Relaxed crystal structures

Cu2Co3O5 (P-3m1), relaxed in r2SCAN+U:
{"group": "P-3m1", "cell": {"a": 2.896, "c": 28.169}, "sites": [["Co", "1a", 0, 0, 0], ["O", "2d", "1/3", "2/3", 0.0338], ["Cu", "2d", "1/3", "2/3", 0.0995], ["O", "2d", "1/3", "2/3", 0.1653], ["Co", "2d", "1/3", "2/3", 0.8009], ["O", "2c", 0, 0, 0.2333], ["Co", "2c", 0, 0, 0.3025], ["O", "2d", "1/3", "2/3", 0.6655], ["Cu", "2d", "1/3", "2/3", 0.5995], ["O", "2d", "1/3", "2/3", 0.5338], ["Co", "1b", 0, 0, 0.5]]}

Cu2Co3O5 (Pc), relaxed in r2SCAN+U:
{"group": "Pc", "cell": {"a": 14.176, "b": 2.897, "c": 5.018, "beta": 96.78}, "sites": [["Cu", "2a", 0, 0.2459, 0], ["O", "2a", 0.1316, 0.2499, 0.0441], ["Co", "2a", 0.199, 0.25, 0.3999], ["O", "2a", 0.2667, 0.25, 0.7558], ["Cu", "2a", 0.3981, 0.2506, 0.7996], ["O", "2a", 0.5297, 0.2507, 0.8434], ["Co", "2a", 0.5974, 0.2501, 0.1991], ["O", "2a", 0.6658, 0.2503, 0.555], ["Co", "2a", 0.8038, 0.2633, 0.5986], ["O", "2a", 0.868, 0.239, 0.9549]]}

Cu2Co3O5 (R3m), relaxed in r2SCAN+U:
{"group": "R3m", "cell": {"a": 2.897, "c": 42.232}, "sites": [["Cu", "3a", 0, 0, 0], ["O", "3a", 0, 0, 0.0439], ["Co", "3a", 0, 0, 0.3997], ["O", "3a", 0, 0, 0.7556], ["Cu", "3a", 0, 0, 0.7994], ["O", "3a", 0, 0, 0.8433], ["Co", "3a", 0, 0, 0.1991], ["O", "3a", 0, 0, 0.5553], ["Co", "3a", 0, 0, 0.6013], ["O", "3a", 0, 0, 0.956]]}

CuFeO2 (Pc), relaxed in r2SCAN+U:
{"group": "Pn", "cell": {"a": 3.256, "b": 7.515, "c": 4.516, "beta": 89.81}, "sites": [["Fe", "2a", 0, 0.1173, 0], ["O", "2a", 0.5057, 0.0633, 0.1966], ["O", "2a", 0.027, 0.3389, 0.8409], ["Cu", "2a", 0.2579, 0.5072, 0.09]]}

Cu2Co3O5 (C2/m), relaxed in r2SCAN+U:
{"group": "C2/m", "cell": {"a": 5.485, "b": 2.882, "c": 12.956, "beta": 106.54}, "sites": [["Co", "2a", 0, 0, 0], ["Cu", "4i", 0.3849, 0, 0.2008], ["Co", "4i", 0.7663, 0, 0.4013], ["O", "4i", 0.7506, 0, 0.095], ["O", "4i", 0.0195, 0, 0.3067], ["O", "2d", 0, 0.5, 0.5]]}

Cu2Co3O5 (P-3m1), relaxed in r2SCAN+U:
{"group": "P-3m1", "cell": {"a": 2.938, "c": 13.748}, "sites": [["Cu", "2d", "1/3", "2/3", 0.2026], ["Co", "1a", 0, 0, 0], ["Co", "2d", "1/3", "2/3", 0.5934], ["O", "1b", 0, 0, 0.5], ["O", "2d", "1/3", "2/3", 0.0681], ["O", "2d", "1/3", "2/3", 0.336]]}

Cu2Co3O5 (P3m1), relaxed in r2SCAN+U:
{"group": "P3m1", "cell": {"a": 2.894, "c": 28.182}, "sites": [["Cu", "1a", 0, 0, 0], ["O", "1a", 0, 0, 0.0657], ["Co", "1c", "2/3", "1/3", 0.0995], ["O", "1b", "1/3", "2/3", 0.1333], ["Cu", "1b", "1/3", "2/3", 0.1989], ["O", "1b", "1/3", "2/3", 0.2647], ["Co", "1a", 0, 0, 0.2985], ["O", "1c", "2/3", "1/3", 0.3323], ["Cu", "1c", "2/3", "1/3", 0.398], ["O", "1c", "2/3", "1/3", 0.4637], ["Co", "1a", 0, 0, 0.4975], ["O", "1b", "1/3", "2/3", 0.5313], ["Cu", "1b", "1/3", "2/3", 0.597], ["O", "1b", "1/3", "2/3", 0.6628], ["Co", "1c", "2/3", "1/3", 0.6966], ["O", "1a", 0, 0, 0.7308], ["Co", "1a", 0, 0, 0.7997], ["O", "1b", "1/3", "2/3", 0.8326], ["Co", "1b", "1/3", "2/3", 0.902], ["O", "1a", 0, 0, 0.9341]]}
